Relaxed point defects in Zr2Cu2GeSi (Cmcm)

Each is one defect in a periodic cell, named by the atoms that it adds and removes. Nearby atoms may have rearranged, and its site needn't be the most stable one. Unless it was free, the lattice is the bulk crystal's, which may come from another functional.

One Zr vacancy (Cu24Ge12Si12Zr23), relaxed in r2SCAN:
71
Lattice="0 0 -10.6801 -8.0085 6.7171 -5.3401 16.0171 0 21.3602" pbc="T T T"
Zr -5.327 5.647 -12.007
Ge 0 1.581 -9.345
Si -5.35 4.981 -9.345
Zr -2.671 5.609 -9.345
Cu -1.332 3.351 -8.014
Zr 0 1.104 -6.672
Ge -2.666 5.043 -6.673
Zr -5.327 5.647 -6.684
Cu -3.994 3.362 -5.333
Cu -1.327 3.354 -5.349
Cu 1.327 3.354 -5.349
Zr 2.674 1.06 -4.005
Ge 0 1.664 -4.005
Si -5.391 4.976 -4.005
Si 0 4.978 -4.005
Zr -2.666 5.608 -4.005
Cu -3.994 3.362 -2.677
Cu -1.327 3.354 -2.661
Cu 1.327 3.354 -2.661
Cu 3.994 3.362 -2.677
Zr 0 1.104 -1.338
Zr 5.339 1.104 -1.337
Si 2.668 1.722 -1.33
Ge -2.666 5.043 -1.337
Ge 2.666 5.043 -1.337
Zr 0 5.657 -1.333
Cu -1.332 3.351 0.004
Cu 1.332 3.351 0.004
Cu 4.001 3.354 -0.001
Zr 2.672 1.067 1.335
Zr 8.009 1.061 1.335
Ge 5.343 1.685 1.335
Si 0 4.956 1.335
Si 5.35 4.981 1.335
Zr 2.671 5.609 1.335
Cu 1.332 3.351 2.666
Cu 4.001 3.354 2.671
Cu 6.687 3.374 2.676
Zr 5.339 1.104 4.007
Si 2.668 1.722 4
Si 8.009 1.755 4.01
Ge 2.666 5.043 4.007
Zr 5.327 5.647 3.996
Zr 0 5.657 4.003
Ge 8.009 5.054 4.132
Cu 3.994 3.362 5.347
Cu 6.648 3.376 5.325
Cu 9.369 3.376 5.325
Zr 8.009 1.037 6.675
Ge 5.347 1.69 6.675
Ge 10.67 1.69 6.675
Si 5.391 4.976 6.675
Zr 2.666 5.608 6.675
Cu 6.648 3.376 8.025
Cu 9.369 3.376 8.025
Ge 8.009 5.054 9.218
Zr 10.678 1.104 9.343
Si 13.349 1.722 9.35
Si 8.009 1.755 9.34
Zr 5.327 5.647 9.354
Cu 6.687 3.374 10.674
Cu 9.33 3.374 10.674
Cu 12.016 3.354 10.679
Zr 13.346 1.067 12.015
Ge 10.674 1.685 12.015
Zr 8.009 5.596 12.015
Cu 9.33 3.374 13.356
Cu 12.016 3.354 13.351
Zr 10.678 1.104 14.687
Si 13.349 1.722 14.68
Zr 13.344 1.06 17.355

One Cu vacancy (Cu23Ge12Si12Zr24), relaxed in r2SCAN:
71
Lattice="0 0 -10.6801 -8.0085 6.7171 -5.3401 16.0171 0 21.3602" pbc="T T T"
Zr -5.345 5.662 -12.024
Si -5.337 4.979 -9.35
Zr -2.664 5.612 -9.341
Cu -4.001 3.356 -8.014
Cu -1.337 3.359 -8.006
Zr -0.005 1.107 -6.691
Ge -2.669 5.042 -6.673
Zr -5.334 5.651 -6.683
Cu -1.333 3.358 -5.339
Cu 1.335 3.359 -5.34
Zr 2.673 1.061 -4.001
Ge -0.003 1.674 -4.011
Si -5.343 4.987 -4.009
Si 0 4.976 -4.003
Zr -2.671 5.613 -4.005
Cu -4.004 3.358 -2.674
Cu -1.319 3.358 -2.656
Cu 1.365 3.351 -2.704
Zr 0.013 1.131 -1.329
Zr 5.333 1.105 -1.339
Si 2.666 1.753 -1.331
Ge -2.674 5.041 -1.336
Ge 2.64 4.99 -1.309
Zr 0.004 5.636 -1.324
Cu -1.376 3.362 0.034
Cu 4.046 3.355 -0.034
Zr 2.666 1.081 1.324
Zr 8.014 1.055 1.344
Ge 0.029 1.728 1.309
Ge 5.343 1.677 1.336
Si 0.004 4.964 1.331
Si 5.339 4.976 1.336
Zr 2.656 5.586 1.329
Cu 1.305 3.367 2.704
Cu 3.989 3.359 2.656
Cu 6.674 3.359 2.674
Zr 5.341 1.104 4.005
Si 2.669 1.741 4.003
Si 8.012 1.73 4.009
Ge 2.672 5.043 4.011
Zr -0.004 5.656 4.001
Zr 5.343 5.66 4.005
Cu 4.003 3.359 5.339
Cu 6.677 3.361 5.341
Cu 9.343 3.359 5.34
Zr 8.003 1.066 6.683
Ge 5.338 1.676 6.673
Ge 10.673 1.663 6.67
Si 5.339 4.981 6.674
Zr 2.675 5.61 6.691
Zr 8.004 5.62 6.682
Cu 4.006 3.358 8.006
Cu 6.671 3.361 8.014
Cu 9.342 3.36 8.006
Zr 10.675 1.101 9.339
Si 13.348 1.741 9.344
Ge 8.002 5.045 9.349
Zr 5.323 5.653 9.341
Si 8.007 1.738 9.35
Cu 6.688 3.358 10.686
Cu 9.343 3.359 10.68
Cu 11.999 3.359 10.675
Zr 13.364 1.064 12.02
Ge 10.684 1.672 12.012
Zr 8.012 5.616 12.021
Cu 9.345 3.357 13.354
Zr 10.683 1.097 14.679
Si 13.347 1.736 14.686
Ge 8.013 5.054 14.69
Cu 12.009 3.356 16.019
Zr 13.343 1.058 17.355

One Ge vacancy (Cu24Ge11Si12Zr24), relaxed in r2SCAN:
71
Lattice="0 0 -10.6801 -8.0085 6.7171 -5.3401 16.0171 0 21.3602" pbc="T T T"
Zr -5.339 5.662 -12.022
Cu -3.997 3.367 -10.681
Si -5.341 4.982 -9.345
Zr -2.667 5.611 -9.345
Cu -1.301 3.329 -8.035
Cu -3.997 3.367 -8.009
Zr 0 1.1 -6.725
Ge -2.668 5.052 -6.677
Zr -5.339 5.662 -6.668
Cu -3.992 3.357 -5.347
Cu -1.33 3.362 -5.342
Cu 1.33 3.362 -5.342
Zr 2.661 1.062 -4.005
Ge 0 1.674 -4.005
Si -5.341 4.973 -4.005
Si 0 4.996 -4.005
Zr -2.675 5.612 -4.005
Cu -3.992 3.357 -2.663
Cu -1.33 3.362 -2.668
Cu 1.33 3.362 -2.668
Cu 3.992 3.357 -2.663
Zr 0 1.1 -1.285
Zr 5.327 1.111 -1.332
Si 2.648 1.738 -1.316
Ge -2.668 5.052 -1.333
Ge 2.668 5.052 -1.333
Zr 0 5.654 -1.335
Cu -1.301 3.329 0.024
Cu 1.301 3.329 0.024
Cu 3.997 3.367 -0.001
Zr 2.598 1.056 1.335
Zr 8.009 1.071 1.335
Ge 5.304 1.671 1.335
Si 0 4.936 1.335
Si 5.341 4.982 1.335
Zr 2.667 5.611 1.335
Cu 1.301 3.329 2.646
Cu 3.997 3.367 2.671
Cu 6.666 3.354 2.667
Zr 5.327 1.111 4.002
Si 2.648 1.738 3.986
Si 8.009 1.733 4.007
Ge 8.009 5.027 4.002
Ge 2.668 5.052 4.003
Zr 0 5.654 4.005
Zr 5.339 5.662 4.012
Cu 3.992 3.357 5.333
Cu 6.673 3.355 5.34
Cu 9.345 3.355 5.34
Zr 8.009 1.042 6.675
Ge 5.335 1.679 6.675
Ge 10.682 1.679 6.675
Si 5.341 4.973 6.675
Zr 2.675 5.612 6.675
Zr 8.009 5.594 6.675
Cu 6.673 3.355 8.011
Cu 9.345 3.355 8.011
Zr 10.691 1.111 9.348
Si 8.009 1.733 9.344
Ge 8.009 5.027 9.348
Zr 5.339 5.662 9.338
Si 13.369 1.738 9.364
Cu 6.666 3.354 10.683
Cu 9.351 3.354 10.683
Zr 13.419 1.056 12.015
Ge 10.713 1.671 12.015
Zr 8.009 5.617 12.015
Cu 9.351 3.354 13.347
Zr 10.691 1.111 14.682
Si 13.369 1.738 14.666
Zr 13.356 1.062 17.355

One Si vacancy (Cu24Ge12Si11Zr24), relaxed in r2SCAN:
71
Lattice="0 0 -10.6801 -8.0085 6.7171 -5.3401 16.0171 0 21.3602" pbc="T T T"
Zr -5.327 5.649 -12.013
Si -5.318 4.982 -9.345
Zr -2.638 5.617 -9.345
Cu -1.323 3.365 -8.01
Zr 0 1.104 -6.675
Ge -2.646 5.041 -6.694
Zr -5.327 5.649 -6.677
Cu -3.991 3.36 -5.344
Cu -1.333 3.35 -5.336
Cu 1.333 3.35 -5.336
Zr 2.675 1.059 -4.005
Ge 0 1.655 -4.005
Si -5.335 4.979 -4.005
Si 0 4.981 -4.005
Zr -2.663 5.612 -4.005
Cu -3.991 3.36 -2.666
Cu -1.333 3.35 -2.674
Cu 1.333 3.35 -2.674
Cu 3.991 3.36 -2.666
Zr 0 1.104 -1.335
Zr 5.338 1.1 -1.34
Si 2.672 1.719 -1.337
Ge -2.646 5.041 -1.316
Ge 2.646 5.041 -1.316
Zr 0 5.67 -1.336
Cu -1.323 3.365 0
Cu 1.323 3.365 0
Cu 3.999 3.35 -0.002
Zr 2.67 1.059 1.335
Zr 8.009 1.057 1.335
Ge 0 1.733 1.335
Ge 5.34 1.675 1.335
Si 5.318 4.982 1.335
Zr 2.638 5.617 1.335
Cu 1.323 3.365 2.67
Cu 3.999 3.35 2.672
Cu 6.666 3.362 2.67
Zr 5.338 1.1 4.01
Si 2.672 1.719 4.007
Si 8.009 1.754 4
Ge 2.646 5.041 3.986
Zr 5.327 5.649 4.003
Zr 0 5.67 4.006
Cu 3.991 3.36 5.336
Cu 6.67 3.365 5.338
Cu 9.347 3.365 5.338
Zr 8.009 1.115 6.675
Ge 5.341 1.68 6.675
Ge 10.676 1.68 6.675
Si 5.335 4.979 6.675
Zr 2.663 5.612 6.675
Zr 8.009 5.638 6.675
Cu 6.67 3.365 8.012
Cu 9.347 3.365 8.012
Zr 10.679 1.1 9.34
Si 13.345 1.719 9.344
Ge 8.009 5.046 9.343
Zr 5.327 5.649 9.347
Si 8.009 1.754 9.351
Cu 6.666 3.362 10.68
Cu 9.351 3.362 10.68
Cu 12.018 3.35 10.678
Zr 13.348 1.059 12.015
Ge 10.677 1.675 12.015
Zr 8.009 5.603 12.015
Cu 9.351 3.362 13.351
Cu 12.018 3.35 13.352
Zr 10.679 1.1 14.69
Si 13.345 1.719 14.687
Ge 8.009 5.046 14.687
Zr 13.342 1.059 17.355
